Relaxed structures from a DFT study of interstitial Sc in Si (Fd-3m)

They can include metastable forms and reference structures, such as a clean host or a free molecule. Learned potentials proposed many of the starting structures, and made any amorphous part.

A periodic cell (ScSi216, charge +3), relaxed in HSE06:
217
Lattice="16.3327 0 0 0 0 16.3327 0 -16.3327 0" pbc="T T T"
Si 6.115 -15.65 0.682
Si 0.708 -15.629 0.703
Si 3.408 -12.923 0.685
Si 8.818 -12.901 0.663
Si 14.315 -12.903 0.703
Si 0.688 -10.203 0.685
Si 6.119 -10.202 0.679
Si 11.567 -10.198 0.682
Si 3.409 -7.492 0.679
Si 8.84 -7.491 0.685
Si 14.294 -7.496 0.682
Si 0.71 -4.793 0.663
Si 6.12 -4.771 0.685
Si 11.546 -4.791 0.703
Si 8.82 -2.065 0.703
Si 3.413 -2.044 0.682
Si 11.468 -15.551 0.781
Si 14.393 -2.143 0.781
Si 4.763 -14.287 2.045
Si 2.046 -11.565 2.043
Si 7.472 -11.555 2.05
Si 12.926 -11.551 2.046
Si 4.764 -8.847 2.045
Si 10.204 -8.846 2.045
Si 15.657 -8.848 2.045
Si 2.057 -6.139 2.05
Si 7.483 -6.129 2.043
Si 12.935 -6.143 2.046
Si 4.766 -3.407 2.045
Si 2.061 -0.685 2.046
Si 7.468 -0.676 2.046
Si 15.663 -14.281 2.051
Si 10.119 -14.201 2.13
Si 15.742 -3.492 2.13
Si 10.198 -3.413 2.051
Si 12.931 -0.68 2.124
Si 8.818 -15.669 3.431
Si 3.408 -15.647 3.409
Si 14.315 -15.629 3.43
Si 0.691 -12.92 3.412
Si 6.12 -12.927 3.405
Si 11.586 -12.901 3.431
Si 3.405 -10.206 3.405
Si 8.844 -10.203 3.405
Si 14.297 -10.203 3.409
Si 0.684 -7.491 3.405
Si 6.124 -7.488 3.405
Si 11.564 -7.491 3.409
Si 3.408 -4.767 3.405
Si 8.838 -4.773 3.412
Si 14.275 -4.793 3.431
Si 11.546 -2.065 3.429
Si 0.71 -2.025 3.431
Si 6.12 -2.047 3.409
Si 2.046 -14.289 4.767
Si 7.472 -14.282 4.777
Si 12.926 -14.286 4.781
Si 4.763 -11.566 4.766
Si 10.199 -11.555 4.777
Si 15.655 -11.565 4.767
Si 2.045 -8.848 4.766
Si 7.483 -8.846 4.766
Si 12.931 -8.847 4.766
Si 4.766 -6.128 4.766
Si 10.206 -6.128 4.767
Si 15.662 -6.139 4.777
Si 2.057 -3.412 4.777
Si 7.483 -3.405 4.767
Si 12.935 -3.408 4.781
Si 4.764 -0.681 4.766
Si 10.203 -0.676 4.781
Si 15.658 -0.685 4.782
Si 6.12 -15.653 6.13
Si 11.568 -15.65 6.134
Si 0.688 -15.647 6.129
Si 3.405 -12.927 6.126
Si 8.844 -12.927 6.129
Si 14.297 -12.923 6.129
Si 0.684 -10.206 6.126
Si 6.124 -10.207 6.125
Si 11.57 -10.202 6.13
Si 3.404 -7.487 6.125
Si 8.844 -7.487 6.126
Si 14.291 -7.491 6.13
Si 0.684 -4.767 6.129
Si 6.124 -4.767 6.126
Si 11.564 -4.771 6.129
Si 3.409 -2.041 6.13
Si 8.84 -2.047 6.129
Si 14.294 -2.044 6.134
Si 4.764 -14.287 7.485
Si 10.204 -14.287 7.486
Si 15.657 -14.287 7.484
Si 2.045 -11.566 7.484
Si 7.483 -11.566 7.486
Si 12.931 -11.566 7.485
Si 4.764 -8.847 7.485
Si 10.204 -8.847 7.485
Si 15.657 -8.847 7.485
Si 2.045 -6.128 7.486
Si 7.483 -6.128 7.484
Si 12.931 -6.128 7.485
Si 4.764 -3.407 7.485
Si 10.204 -3.407 7.484
Si 15.657 -3.407 7.486
Si 2.046 -0.681 7.485
Si 7.483 -0.681 7.485
Si 12.931 -0.681 7.485
Si 3.409 -15.653 8.84
Si 14.294 -15.65 8.836
Si 8.84 -15.647 8.841
Si 0.684 -12.927 8.841
Si 6.124 -12.927 8.844
Si 11.564 -12.923 8.841
Si 3.404 -10.207 8.845
Si 8.844 -10.206 8.844
Si 14.291 -10.202 8.84
Si 0.684 -7.488 8.844
Si 6.124 -7.487 8.845
Si 11.57 -7.492 8.84
Si 3.405 -4.767 8.844
Si 8.844 -4.767 8.841
Si 14.297 -4.771 8.841
Si 0.688 -2.047 8.841
Si 6.119 -2.041 8.84
Si 11.567 -2.044 8.836
Si 2.056 -14.282 10.193
Si 7.483 -14.289 10.203
Si 12.935 -14.286 10.189
Si 4.766 -11.566 10.204
Si 10.206 -11.565 10.204
Si 15.662 -11.555 10.193
Si 2.045 -8.846 10.204
Si 7.483 -8.848 10.204
Si 12.931 -8.847 10.204
Si 4.763 -6.128 10.204
Si 10.199 -6.139 10.193
Si 15.655 -6.128 10.204
Si 2.046 -3.405 10.203
Si 7.472 -3.412 10.193
Si 12.926 -3.408 10.189
Si 4.764 -0.681 10.204
Si 10.203 -0.685 10.189
Si 15.658 -0.676 10.189
Si 0.71 -15.669 11.539
Si 11.546 -15.629 11.541
Si 14.275 -12.901 11.539
Si 11.586 -4.793 11.539
Si 14.315 -2.065 11.541
Si 8.818 -2.025 11.539
Si 6.12 -15.647 11.561
Si 3.408 -12.927 11.565
Si 8.838 -12.92 11.558
Si 0.684 -10.203 11.565
Si 6.124 -10.206 11.565
Si 11.564 -10.203 11.561
Si 3.405 -7.488 11.565
Si 8.844 -7.491 11.565
Si 14.297 -7.491 11.561
Si 0.691 -4.773 11.559
Si 6.12 -4.767 11.565
Si 3.408 -2.047 11.561
Si 15.742 -14.202 12.84
Si 10.119 -3.492 12.84
Si 12.93 -0.68 12.846
Si 4.766 -14.287 12.925
Si 10.198 -14.281 12.919
Si 2.056 -11.555 12.92
Si 7.483 -11.565 12.927
Si 12.935 -11.551 12.924
Si 4.764 -8.847 12.925
Si 10.204 -8.848 12.925
Si 15.657 -8.846 12.925
Si 2.046 -6.129 12.927
Si 7.472 -6.139 12.92
Si 12.926 -6.143 12.924
Si 4.763 -3.407 12.925
Si 15.663 -3.413 12.919
Si 2.06 -0.676 12.924
Si 7.468 -0.685 12.924
Si 14.393 -15.551 14.189
Si 11.468 -2.143 14.189
Si 3.413 -15.65 14.288
Si 8.82 -15.629 14.267
Si 0.71 -12.901 14.307
Si 6.12 -12.923 14.285
Si 11.546 -12.903 14.267
Si 3.409 -10.202 14.291
Si 8.84 -10.203 14.285
Si 14.294 -10.198 14.288
Si 0.688 -7.491 14.285
Si 6.12 -7.492 14.291
Si 11.567 -7.496 14.288
Si 3.408 -4.771 14.285
Si 8.818 -4.793 14.307
Si 14.315 -4.791 14.267
Si 0.709 -2.065 14.267
Si 6.115 -2.044 14.288
Si 2.06 -14.286 15.647
Si 15.658 -11.551 15.647
Si 10.203 -6.143 15.647
Si 7.468 -3.408 15.647
Si 7.468 -14.286 15.656
Si 12.93 -14.207 15.651
Si 4.764 -11.566 15.651
Si 10.203 -11.55 15.656
Si 2.046 -8.847 15.651
Si 7.483 -8.847 15.651
Si 12.931 -8.847 15.651
Si 4.764 -6.128 15.651
Si 15.658 -6.143 15.656
Si 12.931 -3.486 15.651
Si 2.061 -3.408 15.656
Si 4.764 -0.681 15.651
Si 10.125 -0.68 15.651
Sc 12.93 -0.68 15.652
Si 15.736 -0.681 15.651

A periodic cell (ScSi216, charge +2, net moment 1 μB), relaxed in HSE06:
217
Lattice="16.3327 0 0 0 0 16.3327 0 -16.3327 0" pbc="T T T"
Si 6.118 -15.651 0.682
Si 0.698 -15.635 0.697
Si 3.405 -12.925 0.684
Si 8.82 -12.904 0.666
Si 14.308 -12.912 0.697
Si 0.685 -10.205 0.684
Si 6.118 -10.203 0.68
Si 11.567 -10.201 0.681
Si 3.407 -7.493 0.68
Si 8.839 -7.493 0.684
Si 14.293 -7.493 0.682
Si 0.707 -4.79 0.666
Si 6.118 -4.771 0.684
Si 11.546 -4.794 0.704
Si 8.816 -2.065 0.704
Si 3.41 -2.043 0.681
Si 11.435 -15.565 0.767
Si 14.378 -2.176 0.767
Si 4.763 -14.288 2.044
Si 15.659 -14.284 2.048
Si 2.044 -11.567 2.043
Si 7.473 -11.556 2.048
Si 12.928 -11.555 2.044
Si 4.764 -8.847 2.045
Si 10.205 -8.847 2.045
Si 15.655 -8.848 2.044
Si 2.055 -6.138 2.048
Si 7.483 -6.127 2.042
Si 12.931 -6.142 2.048
Si 4.764 -3.406 2.045
Si 10.201 -3.41 2.049
Si 2.055 -0.683 2.044
Si 7.468 -0.68 2.048
Si 10.127 -14.205 2.127
Si 15.738 -3.483 2.127
Si 12.938 -0.673 2.088
Si 8.82 -15.666 3.428
Si 3.406 -15.648 3.407
Si 14.308 -15.635 3.42
Si 0.687 -12.923 3.409
Si 6.121 -12.928 3.405
Si 11.584 -12.9 3.432
Si 3.404 -10.207 3.404
Si 8.844 -10.204 3.405
Si 14.295 -10.205 3.407
Si 0.683 -7.49 3.405
Si 6.124 -7.486 3.405
Si 11.565 -7.493 3.411
Si 3.407 -4.766 3.405
Si 8.84 -4.77 3.409
Si 14.277 -4.79 3.428
Si 11.558 -2.053 3.415
Si 0.71 -2.027 3.432
Si 6.118 -2.045 3.411
Si 2.044 -14.289 4.766
Si 7.473 -14.284 4.776
Si 12.928 -14.288 4.777
Si 4.763 -11.566 4.766
Si 10.201 -11.553 4.779
Si 15.654 -11.567 4.766
Si 2.044 -8.848 4.766
Si 7.484 -8.845 4.766
Si 12.93 -8.849 4.767
Si 4.765 -6.127 4.766
Si 10.206 -6.128 4.766
Si 15.659 -6.138 4.776
Si 2.057 -3.409 4.779
Si 7.483 -3.404 4.766
Si 12.932 -3.404 4.775
Si 4.761 -0.68 4.767
Si 10.206 -0.679 4.775
Si 15.655 -0.683 4.777
Si 6.118 -15.653 6.129
Si 11.567 -15.651 6.131
Si 0.685 -15.648 6.127
Si 3.404 -12.928 6.126
Si 8.844 -12.927 6.128
Si 14.295 -12.925 6.127
Si 0.683 -10.207 6.126
Si 6.124 -10.207 6.125
Si 11.569 -10.2 6.132
Si 3.404 -7.487 6.125
Si 8.845 -7.486 6.126
Si 14.291 -7.492 6.129
Si 0.684 -4.766 6.128
Si 6.124 -4.766 6.126
Si 11.565 -4.768 6.127
Si 3.41 -2.041 6.132
Si 8.843 -2.045 6.127
Si 14.292 -2.044 6.131
Si 4.764 -14.287 7.486
Si 10.205 -14.287 7.486
Si 15.655 -14.288 7.484
Si 2.044 -11.566 7.484
Si 7.484 -11.566 7.487
Si 12.93 -11.565 7.483
Si 4.764 -8.847 7.486
Si 10.205 -8.844 7.488
Si 15.656 -8.847 7.486
Si 2.045 -6.127 7.487
Si 7.484 -6.127 7.485
Si 12.93 -6.129 7.483
Si 4.766 -3.405 7.488
Si 10.205 -3.405 7.484
Si 15.656 -3.406 7.486
Si 2.045 -0.68 7.483
Si 7.482 -0.681 7.483
Si 12.93 -0.68 7.485
Si 3.407 -15.653 8.84
Si 14.293 -15.651 8.84
Si 8.839 -15.648 8.839
Si 0.683 -12.928 8.842
Si 6.124 -12.927 8.846
Si 11.565 -12.922 8.839
Si 3.404 -10.207 8.846
Si 8.845 -10.206 8.846
Si 14.291 -10.203 8.84
Si 0.683 -7.486 8.846
Si 6.124 -7.486 8.846
Si 11.57 -7.488 8.844
Si 3.405 -4.766 8.846
Si 8.845 -4.765 8.844
Si 14.295 -4.771 8.839
Si 0.689 -2.045 8.839
Si 6.122 -2.041 8.844
Si 11.568 -2.043 8.839
Si 2.055 -14.284 10.195
Si 7.483 -14.29 10.205
Si 12.931 -14.284 10.19
Si 4.765 -11.566 10.205
Si 10.206 -11.566 10.204
Si 15.659 -11.556 10.194
Si 2.045 -8.845 10.205
Si 7.484 -8.847 10.206
Si 12.93 -8.849 10.204
Si 4.764 -6.127 10.206
Si 10.202 -6.134 10.199
Si 15.654 -6.127 10.205
Si 2.044 -3.404 10.204
Si 7.477 -3.408 10.199
Si 12.929 -3.41 10.19
Si 4.761 -0.681 10.204
Si 10.201 -0.682 10.19
Si 15.659 -0.68 10.19
Si 0.707 -15.666 11.542
Si 11.546 -15.628 11.538
Si 14.277 -12.904 11.542
Si 11.583 -4.784 11.548
Si 14.315 -2.065 11.538
Si 8.826 -2.028 11.548
Si 6.118 -15.648 11.561
Si 3.407 -12.927 11.566
Si 8.84 -12.923 11.562
Si 0.684 -10.204 11.566
Si 6.124 -10.206 11.567
Si 11.565 -10.206 11.564
Si 3.405 -7.486 11.567
Si 8.845 -7.489 11.567
Si 14.295 -7.493 11.561
Si 0.688 -4.77 11.562
Si 6.122 -4.765 11.567
Si 3.405 -2.045 11.564
Si 15.738 -14.205 12.849
Si 12.945 -0.666 12.825
Si 4.764 -14.287 12.927
Si 10.201 -14.283 12.922
Si 2.057 -11.553 12.923
Si 7.483 -11.566 12.928
Si 12.932 -11.557 12.928
Si 4.766 -8.844 12.927
Si 10.205 -8.848 12.927
Si 15.656 -8.847 12.927
Si 2.044 -6.128 12.928
Si 7.477 -6.134 12.924
Si 12.929 -6.142 12.922
Si 10.144 -3.466 12.866
Si 4.762 -3.405 12.927
Si 15.66 -3.41 12.922
Si 2.053 -0.679 12.928
Si 7.469 -0.682 12.922
Si 14.378 -15.565 14.157
Si 11.49 -2.121 14.212
Si 3.409 -15.651 14.289
Si 8.816 -15.628 14.267
Si 0.71 -12.9 14.305
Si 6.117 -12.922 14.287
Si 11.558 -12.917 14.279
Si 3.41 -10.2 14.291
Si 8.842 -10.205 14.287
Si 14.292 -10.201 14.289
Si 0.689 -7.493 14.287
Si 6.122 -7.488 14.292
Si 11.568 -7.493 14.289
Si 3.405 -4.768 14.287
Si 8.826 -4.784 14.304
Si 14.315 -4.795 14.267
Si 0.693 -2.053 14.279
Si 6.118 -2.043 14.289
Si 2.055 -14.288 15.649
Si 15.655 -11.555 15.649
Sc 12.926 -0.684 15.648
Si 7.468 -14.284 15.652
Si 12.937 -14.244 15.66
Si 4.761 -11.565 15.652
Si 10.206 -11.557 15.653
Si 2.045 -8.849 15.652
Si 7.482 -8.849 15.652
Si 12.93 -8.847 15.652
Si 4.761 -6.129 15.652
Si 10.201 -6.142 15.65
Si 15.659 -6.142 15.652
Si 12.945 -3.508 15.666
Si 2.053 -3.404 15.653
Si 7.469 -3.41 15.65
Si 4.763 -0.68 15.652
Si 10.104 -0.666 15.666
Si 15.699 -0.673 15.659

A periodic cell (ScSi216, charge +1, net moment 2 μB), relaxed in HSE06:
217
Lattice="16.3327 0 0 0 0 16.3327 0 -16.3327 0" pbc="T T T"
Si 6.124 -15.652 0.681
Si 11.471 -15.65 0.683
Sc 14.29 -15.653 0.679
Si 0.722 -15.634 0.699
Si 3.413 -12.928 0.68
Si 8.832 -12.924 0.682
Si 14.31 -12.889 0.699
Si 0.683 -10.198 0.68
Si 6.123 -10.205 0.681
Si 11.569 -10.199 0.682
Si 3.407 -7.488 0.681
Si 8.843 -7.489 0.681
Si 14.292 -7.487 0.681
Si 0.687 -4.779 0.682
Si 6.122 -4.768 0.681
Si 11.563 -4.778 0.678
Si 14.294 -2.14 0.683
Si 3.412 -2.042 0.682
Si 8.833 -2.048 0.678
Si 4.768 -14.29 2.043
Si 7.479 -11.562 2.044
Si 2.071 -11.54 2.03
Si 4.773 -8.839 2.042
Si 10.205 -8.845 2.045
Si 15.654 -8.843 2.043
Si 2.049 -6.132 2.044
Si 7.484 -6.127 2.041
Si 12.929 -6.129 2.041
Si 4.766 -3.406 2.045
Si 10.191 -3.421 2.028
Si 7.482 -0.682 2.041
Si 10.182 -14.272 2.06
Si 12.922 -11.559 2.053
Si 15.672 -3.43 2.06
Si 12.833 -0.778 2.096
Si 2.052 -0.69 2.054
Si 15.765 -14.179 2.154
Si 3.413 -15.653 3.405
Si 8.832 -15.651 3.408
Si 14.31 -15.634 3.443
Si 6.124 -12.928 3.405
Si 11.565 -12.927 3.406
Si 3.419 -10.192 3.408
Si 8.846 -10.207 3.404
Si 14.291 -10.198 3.405
Si 0.683 -7.487 3.405
Si 6.128 -7.483 3.406
Si 11.568 -7.487 3.405
Si 3.404 -4.765 3.404
Si 8.84 -4.771 3.406
Si 14.293 -4.779 3.408
Si 0.684 -2.047 3.406
Si 6.124 -2.043 3.405
Si 0.767 -12.845 3.488
Si 11.508 -2.103 3.468
Si 2.071 -14.303 4.792
Si 7.479 -14.289 4.77
Si 12.922 -14.279 4.773
Si 4.768 -11.566 4.766
Si 10.205 -11.566 4.767
Si 15.641 -11.54 4.792
Si 2.045 -8.843 4.766
Si 7.487 -8.846 4.765
Si 12.928 -8.845 4.768
Si 4.765 -6.124 4.765
Si 10.208 -6.127 4.765
Si 15.655 -6.132 4.77
Si 2.045 -3.406 4.767
Si 7.484 -3.404 4.765
Si 12.945 -3.424 4.784
Si 4.766 -0.683 4.768
Si 10.187 -0.666 4.784
Si 15.665 -0.689 4.773
Si 0.683 -15.653 6.135
Si 6.123 -15.652 6.128
Si 11.569 -15.651 6.133
Si 3.419 -12.924 6.141
Si 8.846 -12.929 6.126
Si 14.291 -12.928 6.135
Si 0.687 -10.192 6.141
Si 6.128 -10.206 6.127
Si 11.568 -10.207 6.126
Si 3.405 -7.484 6.127
Si 8.847 -7.486 6.126
Si 14.292 -7.488 6.128
Si 0.682 -4.765 6.126
Si 6.125 -4.765 6.126
Si 11.566 -4.774 6.134
Si 3.404 -2.043 6.126
Si 8.837 -2.045 6.134
Si 14.293 -2.042 6.133
Si 4.773 -14.291 7.494
Si 10.205 -14.288 7.488
Si 15.654 -14.29 7.489
Si 2.045 -11.566 7.49
Si 7.487 -11.568 7.487
Si 12.928 -11.565 7.488
Si 4.765 -8.846 7.487
Si 10.208 -8.847 7.486
Si 15.653 -8.839 7.494
Si 2.043 -6.124 7.487
Si 7.486 -6.125 7.486
Si 12.931 -6.131 7.489
Si 4.764 -3.403 7.486
Si 10.207 -3.404 7.487
Si 15.656 -3.406 7.488
Si 2.046 -0.683 7.488
Si 7.481 -0.68 7.489
Si 12.93 -0.681 7.489
Si 3.407 -15.652 8.845
Si 8.844 -15.652 8.844
Si 14.292 -15.652 8.846
Si 0.683 -12.928 8.846
Si 11.568 -12.928 8.846
Si 3.405 -10.206 8.849
Si 8.847 -10.207 8.847
Si 14.292 -10.205 8.845
Si 6.126 -7.486 8.847
Si 11.567 -7.486 8.846
Si 3.405 -4.764 8.847
Si 8.846 -4.765 8.847
Si 14.292 -4.768 8.844
Si 0.683 -2.043 8.846
Si 6.125 -2.044 8.846
Si 11.567 -2.044 8.846
Si 6.128 -12.927 8.85
Si 0.684 -7.483 8.85
Si 2.049 -14.289 10.201
Si 7.484 -14.292 10.206
Si 12.929 -14.291 10.204
Si 4.765 -11.568 10.209
Si 10.208 -11.568 10.206
Si 15.655 -11.562 10.201
Si 2.043 -8.846 10.209
Si 7.486 -8.847 10.208
Si 12.931 -8.844 10.202
Si 4.764 -6.125 10.208
Si 10.207 -6.126 10.206
Si 15.651 -6.127 10.206
Si 2.043 -3.404 10.206
Si 7.485 -3.404 10.206
Si 12.928 -3.41 10.2
Si 4.767 -0.68 10.202
Si 10.201 -0.684 10.2
Si 15.652 -0.682 10.204
Si 0.687 -15.651 11.554
Si 6.122 -15.652 11.565
Si 11.563 -15.655 11.555
Si 3.404 -12.929 11.567
Si 8.84 -12.927 11.562
Si 14.293 -12.925 11.554
Si 0.682 -10.207 11.567
Si 6.125 -10.207 11.568
Si 11.566 -10.199 11.559
Si 3.405 -7.486 11.568
Si 8.846 -7.486 11.567
Si 14.292 -7.489 11.565
Si 0.684 -4.771 11.562
Si 6.125 -4.765 11.567
Si 11.568 -4.767 11.566
Si 3.413 -2.045 11.559
Si 8.844 -2.043 11.566
Si 14.289 -2.048 11.555
Si 4.766 -14.288 12.927
Si 10.19 -14.305 12.912
Si 15.671 -14.272 12.903
Si 2.045 -11.566 12.927
Si 7.484 -11.568 12.929
Si 12.945 -11.548 12.909
Si 4.764 -8.847 12.929
Si 10.207 -8.845 12.928
Si 15.656 -8.845 12.927
Si 2.043 -6.127 12.929
Si 7.485 -6.126 12.928
Si 12.927 -6.133 12.922
Si 4.766 -3.404 12.928
Si 10.202 -3.409 12.924
Si 15.639 -3.421 12.912
Si 2.063 -0.666 12.909
Si 7.478 -0.684 12.922
Si 12.911 -0.7 12.905
Si 14.294 -15.65 14.193
Si 11.508 -12.865 14.229
Si 0.746 -2.103 14.23
Si 3.412 -15.651 14.291
Si 8.833 -15.655 14.284
Si 0.684 -12.927 14.286
Si 6.124 -12.928 14.29
Si 3.404 -10.207 14.289
Si 8.837 -10.199 14.287
Si 14.293 -10.199 14.291
Si 0.683 -7.487 14.29
Si 6.125 -7.486 14.289
Si 11.567 -7.487 14.289
Si 3.413 -4.774 14.287
Si 8.844 -4.767 14.29
Si 14.289 -4.778 14.284
Si 11.561 -2.05 14.283
Si 6.124 -2.044 14.289
Si 2.052 -14.279 15.644
Si 12.833 -14.236 15.555
Si 15.665 -11.56 15.644
Si 10.201 -6.133 15.649
Si 7.478 -3.41 15.649
Si 12.911 -3.428 15.633
Si 15.707 -0.778 15.555
Si 10.183 -0.7 15.633
Si 7.482 -14.291 15.651
Si 4.766 -11.565 15.65
Si 10.187 -11.548 15.666
Si 2.046 -8.845 15.65
Si 7.481 -8.844 15.653
Si 12.93 -8.844 15.652
Si 4.767 -6.131 15.653
Si 15.652 -6.129 15.651
Si 2.063 -3.424 15.666
Si 4.768 -0.681 15.652
